Relaxed structures from a DFT study of Ru(chd) adsorbed on Ru(0001) precovered with 1.9 C6H6 per nm²

They can include metastable forms and reference structures, such as a clean host or a free molecule. Learned potentials proposed many of the starting structures, and made any amorphous part.

A slab (C24H26Ru101), relaxed in rev-vdW-DF2 with the first 50 atoms held:
151
Lattice="13.5531 0 0 -6.7765 11.7373 0 0 0 25" pbc="T T F"
Ru 0 1.565 6
Ru 2.711 1.565 6
Ru 5.421 1.565 6
Ru 8.132 1.565 6
Ru 10.842 1.565 6
Ru -1.355 3.912 6
Ru 1.355 3.912 6
Ru 4.066 3.912 6
Ru 6.777 3.912 6
Ru 9.487 3.912 6
Ru -2.711 6.26 6
Ru 0 6.26 6
Ru 2.711 6.26 6
Ru 5.421 6.26 6
Ru 8.132 6.26 6
Ru -4.066 8.607 6
Ru -1.355 8.607 6
Ru 1.355 8.607 6
Ru 4.066 8.607 6
Ru 6.776 8.607 6
Ru -5.421 10.955 6
Ru -2.711 10.955 6
Ru 0 10.955 6
Ru 2.711 10.955 6
Ru 5.421 10.955 6
Ru 1.355 0.782 8.138
Ru 4.066 0.782 8.138
Ru 6.777 0.782 8.138
Ru 9.487 0.782 8.138
Ru 12.198 0.782 8.138
Ru 0 3.13 8.138
Ru 2.711 3.13 8.138
Ru 5.421 3.13 8.138
Ru 8.132 3.13 8.138
Ru 10.843 3.13 8.138
Ru -1.355 5.477 8.138
Ru 1.355 5.477 8.138
Ru 4.066 5.477 8.138
Ru 6.777 5.477 8.138
Ru 9.487 5.477 8.138
Ru -2.711 7.825 8.138
Ru 0 7.825 8.138
Ru 2.711 7.825 8.138
Ru 5.421 7.825 8.138
Ru 8.132 7.825 8.138
Ru -4.066 10.172 8.138
Ru -1.355 10.172 8.138
Ru 1.355 10.172 8.138
Ru 4.066 10.172 8.138
Ru 6.777 10.172 8.138
Ru -0.001 6.265 10.243
Ru -0.001 1.562 10.261
Ru 2.724 1.565 10.265
Ru 5.427 1.566 10.274
Ru 8.132 1.566 10.268
Ru 10.846 1.562 10.262
Ru -1.368 3.909 10.259
Ru 1.356 3.905 10.267
Ru 4.061 3.906 10.296
Ru 6.778 3.907 10.261
Ru 9.482 3.917 10.295
Ru -2.718 6.264 10.266
Ru 2.715 6.264 10.284
Ru 5.419 6.256 10.275
Ru 8.129 6.259 10.253
Ru -4.063 8.608 10.289
Ru -1.35 8.613 10.262
Ru 1.362 8.614 10.272
Ru 4.061 8.607 10.252
Ru 6.769 8.61 10.265
Ru -5.42 10.935 10.284
Ru -2.705 10.957 10.26
Ru 0.004 10.956 10.296
Ru 2.715 10.956 10.282
Ru 5.431 10.964 10.282
Ru 4.078 0.736 12.313
Ru 9.505 0.794 12.32
Ru 10.848 3.17 12.312
Ru -1.373 5.51 12.304
Ru 1.323 5.489 12.304
Ru 4.033 5.47 12.337
Ru 6.797 5.473 12.315
Ru 9.509 5.509 12.338
Ru -0.041 7.807 12.317
Ru 1.336 10.145 12.341
Ru 6.822 10.145 12.336
Ru -1.353 10.152 12.331
Ru 1.379 0.734 12.384
Ru 6.8 0.735 12.441
Ru 12.222 0.814 12.39
Ru 2.649 3.134 12.387
Ru -0.046 3.19 12.371
Ru 5.378 3.156 12.438
Ru 8.181 3.161 12.422
Ru -2.604 7.767 12.367
Ru 2.655 7.809 12.415
Ru 5.426 7.797 12.362
Ru 8.051 7.766 12.375
Ru -4.036 10.205 12.38
Ru 4.075 10.196 12.378
Ru -4.183 8.346 14.25
C 0.655 0.579 14.508
C 6.135 1.14 14.534
C 7.567 1.128 14.517
C -0.681 1.185 14.476
C 1.852 1.358 14.513
C 5.407 2.406 14.529
C 8.303 2.394 14.504
C -0.696 2.648 14.492
C 1.83 2.817 14.47
C 0.5 3.431 14.508
C 6.126 3.646 14.508
C 7.589 3.639 14.503
C 3.959 7.118 14.473
C 5.181 7.889 14.516
C 2.6 9.187 14.458
C 5.077 9.331 14.497
C 3.805 9.996 14.521
C 2.672 7.755 14.568
H 4.009 6.053 14.747
H 1.647 9.66 14.741
H 2.774 0.874 14.849
H -1.624 3.143 14.804
H 0.429 4.47 14.846
H 5.961 9.896 14.808
H 8.077 0.258 14.94
H 9.321 2.388 14.904
H 5.637 4.529 14.929
H 8.1 4.527 14.888
H 1.816 7.194 14.948
H 6.083 7.439 14.939
H -6.038 11.284 14.855
H 5.622 0.274 14.954
H 4.411 2.402 14.974
H 2.608 3.344 15.041
H 3.734 10.997 14.955
H 12.104 0.695 15.09
H -1.789 10.153 15.291
H -2.665 6.188 15.417
H -0.993 8.008 15.411
C -2.959 7.207 15.682
C -3.796 9.768 15.923
H -4.171 10.794 15.899
C -1.843 8.138 16.104
C -2.297 9.614 16.11
C -4.27 7.403 16.214
H 8.579 6.582 16.369
C -4.695 8.757 16.358
H 7.819 8.985 16.611
H -1.489 7.841 17.109
H -1.996 10.109 17.053

A slab (C24H26Ru101), relaxed in rev-vdW-DF2 with the first 50 atoms held:
151
Lattice="13.5531 0 0 -6.7765 11.7373 0 0 0 25" pbc="T T F"
Ru 0 1.565 6
Ru 2.711 1.565 6
Ru 5.421 1.565 6
Ru 8.132 1.565 6
Ru 10.842 1.565 6
Ru -1.355 3.912 6
Ru 1.355 3.912 6
Ru 4.066 3.912 6
Ru 6.777 3.912 6
Ru 9.487 3.912 6
Ru -2.711 6.26 6
Ru 0 6.26 6
Ru 2.711 6.26 6
Ru 5.421 6.26 6
Ru 8.132 6.26 6
Ru -4.066 8.607 6
Ru -1.355 8.607 6
Ru 1.355 8.607 6
Ru 4.066 8.607 6
Ru 6.776 8.607 6
Ru -5.421 10.955 6
Ru -2.711 10.955 6
Ru 0 10.955 6
Ru 2.711 10.955 6
Ru 5.421 10.955 6
Ru 1.355 0.782 8.138
Ru 4.066 0.782 8.138
Ru 6.777 0.782 8.138
Ru 9.487 0.782 8.138
Ru 12.198 0.782 8.138
Ru 0 3.13 8.138
Ru 2.711 3.13 8.138
Ru 5.421 3.13 8.138
Ru 8.132 3.13 8.138
Ru 10.843 3.13 8.138
Ru -1.355 5.477 8.138
Ru 1.355 5.477 8.138
Ru 4.066 5.477 8.138
Ru 6.777 5.477 8.138
Ru 9.487 5.477 8.138
Ru -2.711 7.825 8.138
Ru 0 7.825 8.138
Ru 2.711 7.825 8.138
Ru 5.421 7.825 8.138
Ru 8.132 7.825 8.138
Ru -4.066 10.172 8.138
Ru -1.355 10.172 8.138
Ru 1.355 10.172 8.138
Ru 4.066 10.172 8.138
Ru 6.777 10.172 8.138
Ru 5.419 1.561 10.235
Ru 2.709 1.55 10.276
Ru -0.003 1.572 10.264
Ru 8.143 1.563 10.264
Ru 10.844 1.563 10.289
Ru -1.345 3.914 10.273
Ru 1.351 3.912 10.265
Ru 4.062 3.918 10.263
Ru 6.783 3.917 10.276
Ru 9.486 3.913 10.251
Ru -2.714 6.251 10.281
Ru -0.011 6.257 10.285
Ru 2.718 6.269 10.266
Ru 5.413 6.258 10.294
Ru 8.129 6.262 10.284
Ru -4.07 8.601 10.256
Ru -1.356 8.597 10.261
Ru 1.356 8.605 10.259
Ru 4.068 8.61 10.269
Ru 6.778 8.614 10.259
Ru 0.001 10.947 10.29
Ru -5.428 10.952 10.278
Ru -2.707 10.953 10.268
Ru 2.706 10.957 10.29
Ru 5.418 10.954 10.266
Ru 4.1 0.736 12.328
Ru 1.389 0.757 12.313
Ru 9.463 0.767 12.342
Ru 12.22 0.788 12.32
Ru 5.421 3.107 12.3
Ru -1.36 5.526 12.332
Ru 6.76 5.458 12.34
Ru -0.022 7.842 12.327
Ru -2.704 7.852 12.324
Ru 2.681 7.86 12.314
Ru 8.15 7.85 12.316
Ru -4.042 10.181 12.317
Ru 6.744 0.862 12.363
Ru 0.04 3.137 12.398
Ru 2.743 3.06 12.366
Ru 8.104 3.099 12.39
Ru 10.867 3.12 12.37
Ru 4.043 5.424 12.388
Ru 1.333 5.517 12.385
Ru 9.474 5.509 12.384
Ru 5.433 7.779 12.429
Ru -1.462 10.1 12.368
Ru 1.392 10.127 12.383
Ru 4.031 10.21 12.438
Ru 6.824 10.201 12.423
Ru -0.13 11.148 14.242
C 9.288 2.503 14.473
C 1.957 2.777 14.486
C 10.592 3.133 14.513
C 8.084 3.279 14.545
C 3.239 3.411 14.499
C 0.702 3.53 14.476
C 10.65 4.575 14.483
C 8.176 4.717 14.468
C 3.383 4.87 14.472
C 0.858 4.992 14.517
C 9.455 5.379 14.541
C 2.135 5.627 14.521
C 4.827 8.144 14.526
C 6.258 8.203 14.505
C 4.05 9.379 14.517
C 6.937 9.497 14.511
C 4.706 10.652 14.518
C 6.169 10.709 14.504
H 9.219 1.442 14.751
H 1.914 1.725 14.797
H 4.101 2.822 14.83
H -1.967 5.057 14.784
H 7.279 5.288 14.752
H 7.167 2.818 14.918
H 0.019 5.587 14.887
H 9.519 6.391 14.948
H 2.181 6.664 14.866
H 6.811 7.355 14.919
H 3.029 9.324 14.896
H 7.955 9.53 14.907
H 4.174 11.51 14.94
H 6.641 11.614 14.9
H 11.419 2.58 14.965
H 4.231 5.269 15.045
H 4.356 7.267 14.972
H -0.104 3.115 15.097
H -2.659 10.232 15.346
H -1.163 8.249 15.432
C -1.619 10.322 15.668
H 1.11 8.483 15.761
C 1.046 10.614 16.024
H 2.127 10.771 16.054
C -1.176 11.59 16.133
H 4.937 0.72 16.169
C -0.96 9.051 16.162
C 7.004 0.008 16.322
C 0.565 9.217 16.377
H 7.429 0.992 16.53
H -1.447 8.749 17.11
H 0.827 9 17.43

A slab (C24H26Ru101), relaxed in rev-vdW-DF2 with the first 50 atoms held:
151
Lattice="13.5531 0 0 -6.7765 11.7373 0 0 0 25" pbc="T T F"
Ru 0 1.565 6
Ru 2.711 1.565 6
Ru 5.421 1.565 6
Ru 8.132 1.565 6
Ru 10.842 1.565 6
Ru -1.355 3.912 6
Ru 1.355 3.912 6
Ru 4.066 3.912 6
Ru 6.777 3.912 6
Ru 9.487 3.912 6
Ru -2.711 6.26 6
Ru 0 6.26 6
Ru 2.711 6.26 6
Ru 5.421 6.26 6
Ru 8.132 6.26 6
Ru -4.066 8.607 6
Ru -1.355 8.607 6
Ru 1.355 8.607 6
Ru 4.066 8.607 6
Ru 6.776 8.607 6
Ru -5.421 10.955 6
Ru -2.711 10.955 6
Ru 0 10.955 6
Ru 2.711 10.955 6
Ru 5.421 10.955 6
Ru 1.355 0.782 8.138
Ru 4.066 0.782 8.138
Ru 6.777 0.782 8.138
Ru 9.487 0.782 8.138
Ru 12.198 0.782 8.138
Ru 0 3.13 8.138
Ru 2.711 3.13 8.138
Ru 5.421 3.13 8.138
Ru 8.132 3.13 8.138
Ru 10.843 3.13 8.138
Ru -1.355 5.477 8.138
Ru 1.355 5.477 8.138
Ru 4.066 5.477 8.138
Ru 6.777 5.477 8.138
Ru 9.487 5.477 8.138
Ru -2.711 7.825 8.138
Ru 0 7.825 8.138
Ru 2.711 7.825 8.138
Ru 5.421 7.825 8.138
Ru 8.132 7.825 8.138
Ru -4.066 10.172 8.138
Ru -1.355 10.172 8.138
Ru 1.355 10.172 8.138
Ru 4.066 10.172 8.138
Ru 6.777 10.172 8.138
Ru -2.703 10.952 10.241
Ru -0.002 1.563 10.258
Ru 2.711 1.564 10.263
Ru 5.424 1.566 10.281
Ru 8.129 1.566 10.253
Ru 10.852 1.568 10.273
Ru -1.367 3.907 10.269
Ru 1.364 3.919 10.267
Ru 4.06 3.909 10.296
Ru 6.773 3.911 10.28
Ru 9.486 3.909 10.299
Ru -2.716 6.257 10.268
Ru 0.002 6.26 10.26
Ru 2.711 6.268 10.27
Ru 5.419 6.26 10.258
Ru 8.129 6.254 10.252
Ru -4.062 8.602 10.287
Ru -1.349 8.611 10.262
Ru 1.36 8.611 10.282
Ru 4.065 8.606 10.264
Ru 6.769 8.606 10.269
Ru -5.426 10.935 10.266
Ru 0.007 10.953 10.286
Ru 2.714 10.957 10.281
Ru 5.42 10.963 10.273
Ru 4.063 0.732 12.306
Ru 5.398 3.11 12.344
Ru 10.857 3.178 12.33
Ru -1.37 5.498 12.314
Ru 1.341 5.499 12.313
Ru 6.795 5.494 12.312
Ru 9.488 5.514 12.343
Ru -0.026 7.83 12.324
Ru -1.385 10.148 12.327
Ru 6.804 10.15 12.323
Ru 1.327 10.152 12.337
Ru 4.084 10.176 12.321
Ru 1.383 0.715 12.368
Ru 6.744 0.745 12.399
Ru 9.51 0.778 12.377
Ru 12.236 0.798 12.389
Ru 2.685 3.076 12.384
Ru -0.029 3.174 12.381
Ru 8.116 3.156 12.373
Ru 4.059 5.433 12.434
Ru -2.585 7.752 12.367
Ru 5.462 7.841 12.422
Ru 8.075 7.782 12.366
Ru 2.672 7.876 12.435
Ru -4.039 10.204 12.371
Ru -4.125 8.409 14.239
C 7.884 0.077 14.46
C 0.554 0.477 14.488
C 9.204 0.681 14.514
C 1.828 1.125 14.504
C 12.846 1.216 14.476
C 9.297 2.116 14.486
C 6.826 2.319 14.469
C 1.959 2.583 14.469
C -0.568 2.676 14.509
C 8.12 2.954 14.527
C 0.701 3.327 14.512
C 4.746 5.815 14.524
C 3.313 5.863 14.517
C 5.513 7.058 14.517
C 2.622 7.151 14.524
C 4.84 8.322 14.511
C 3.377 8.37 14.509
C 6.7 0.885 14.551
H 1.014 10.756 14.748
H 2.696 0.549 14.837
H 10.239 2.572 14.802
H 5.945 2.913 14.752
H -6.259 11.162 14.788
H 5.775 0.455 14.939
H -1.416 3.269 14.864
H 0.728 4.368 14.85
H 2.778 5.016 14.945
H 6.541 7.023 14.886
H 1.608 7.175 14.932
H 5.375 9.191 14.904
H 2.906 9.268 14.919
H 10.017 0.104 14.961
H 2.802 2.994 15.042
H 8.206 3.957 14.952
H 5.228 4.936 14.96
H 12.039 0.79 15.09
H -2.34 6.417 15.344
H -1.06 8.536 15.502
C -2.822 7.341 15.671
H -2.17 10.546 15.767
C -4.109 9.686 16.047
H 8.832 6.317 16.147
C -4.171 7.261 16.122
H -4.657 10.629 16.082
C -1.902 8.42 16.204
C -4.846 8.498 16.323
C -2.635 9.77 16.396
H 7.631 8.517 16.514
H -1.473 8.078 17.166
H -2.534 10.113 17.444

A slab (C24H26Ru101), relaxed in rev-vdW-DF2 with the first 50 atoms held:
151
Lattice="13.5531 0 0 -6.7765 11.7373 0 0 0 25" pbc="T T F"
Ru 0 1.565 6
Ru 2.711 1.565 6
Ru 5.421 1.565 6
Ru 8.132 1.565 6
Ru 10.842 1.565 6
Ru -1.355 3.912 6
Ru 1.355 3.912 6
Ru 4.066 3.912 6
Ru 6.777 3.912 6
Ru 9.487 3.912 6
Ru -2.711 6.26 6
Ru 0 6.26 6
Ru 2.711 6.26 6
Ru 5.421 6.26 6
Ru 8.132 6.26 6
Ru -4.066 8.607 6
Ru -1.355 8.607 6
Ru 1.355 8.607 6
Ru 4.066 8.607 6
Ru 6.776 8.607 6
Ru -5.421 10.955 6
Ru -2.711 10.955 6
Ru 0 10.955 6
Ru 2.711 10.955 6
Ru 5.421 10.955 6
Ru 1.355 0.782 8.138
Ru 4.066 0.782 8.138
Ru 6.777 0.782 8.138
Ru 9.487 0.782 8.138
Ru 12.198 0.782 8.138
Ru 0 3.13 8.138
Ru 2.711 3.13 8.138
Ru 5.421 3.13 8.138
Ru 8.132 3.13 8.138
Ru 10.843 3.13 8.138
Ru -1.355 5.477 8.138
Ru 1.355 5.477 8.138
Ru 4.066 5.477 8.138
Ru 6.777 5.477 8.138
Ru 9.487 5.477 8.138
Ru -2.711 7.825 8.138
Ru 0 7.825 8.138
Ru 2.711 7.825 8.138
Ru 5.421 7.825 8.138
Ru 8.132 7.825 8.138
Ru -4.066 10.172 8.138
Ru -1.355 10.172 8.138
Ru 1.355 10.172 8.138
Ru 4.066 10.172 8.138
Ru 6.777 10.172 8.138
Ru 4.074 3.918 10.244
Ru 8.132 6.259 10.248
Ru -0.001 1.573 10.29
Ru 2.702 1.555 10.259
Ru 5.422 1.562 10.257
Ru 8.134 1.562 10.298
Ru 10.836 1.565 10.261
Ru -1.356 3.909 10.261
Ru 1.351 3.914 10.258
Ru 6.784 3.913 10.283
Ru 9.483 3.909 10.279
Ru -2.724 6.266 10.297
Ru -0.012 6.26 10.262
Ru 2.712 6.259 10.262
Ru 5.414 6.259 10.274
Ru -4.056 8.601 10.263
Ru -1.364 8.602 10.277
Ru 1.352 8.612 10.262
Ru 4.067 8.61 10.291
Ru 6.778 8.606 10.277
Ru -5.421 10.954 10.273
Ru -2.713 10.951 10.297
Ru 0.008 10.958 10.267
Ru 2.721 10.951 10.257
Ru 5.423 10.961 10.266
Ru 1.393 0.746 12.329
Ru 6.737 0.798 12.333
Ru 5.43 3.087 12.307
Ru 8.115 3.115 12.344
Ru 10.888 3.129 12.322
Ru -1.351 5.495 12.316
Ru 2.71 7.831 12.314
Ru 5.388 7.809 12.331
Ru -0.021 7.853 12.319
Ru 1.343 10.154 12.317
Ru 6.796 10.173 12.321
Ru 9.443 0.794 12.424
Ru 12.233 0.811 12.425
Ru 4.09 0.852 12.364
Ru 2.735 3.087 12.364
Ru 0.033 3.166 12.388
Ru 9.502 5.449 12.377
Ru 1.313 5.535 12.371
Ru 4.006 5.466 12.382
Ru 6.728 5.458 12.385
Ru -2.669 7.837 12.355
Ru 8.137 7.845 12.364
Ru -4.157 10.146 12.396
Ru -1.238 10.113 12.372
Ru 4.091 10.123 12.437
Ru -2.685 11.03 14.228
C 12.279 0.174 14.528
C 9.97 1.165 14.521
C 11.421 1.323 14.495
C 1.994 2.901 14.483
C 0.687 3.563 14.462
C 3.223 3.624 14.503
C 8.156 4.734 14.462
C 0.73 5.028 14.497
C 3.264 5.088 14.461
C 6.863 5.372 14.535
C 9.371 5.507 14.529
C 1.958 5.756 14.502
C 6.793 6.806 14.459
C 9.271 6.943 14.458
C 7.996 7.615 14.502
C 3.484 10.413 14.535
C 4.909 10.575 14.516
C 2.622 11.591 14.506
H 5.845 7.284 14.749
H -3.391 7.526 14.724
H 2.015 1.851 14.793
H 4.124 3.096 14.834
H 8.199 3.675 14.751
H -0.172 5.553 14.831
H 1.935 6.798 14.837
H 11.811 2.269 14.877
H 6.027 4.804 14.945
H 10.274 5.057 14.949
H 7.947 8.618 14.934
H 3.067 9.492 14.95
H 5.521 9.756 14.907
H 1.601 11.475 14.879
H 13.282 0.278 14.951
H 9.387 1.977 14.96
H 4.056 5.572 15.05
H -0.081 3.101 15.098
H -0.114 10.287 15.371
H -1.678 8.372 15.747
C -1.138 10.435 15.721
H 5.874 0.884 15.88
C 5.213 0.023 16.005
C -3.766 10.764 16.146
C 3.813 0.209 16.196
H -4.853 10.895 16.162
H 3.395 1.215 16.271
C -1.761 9.244 16.418
H -3.864 8.646 16.568
C -3.23 9.51 16.813
H -1.161 8.996 17.315
H -3.305 9.639 17.91
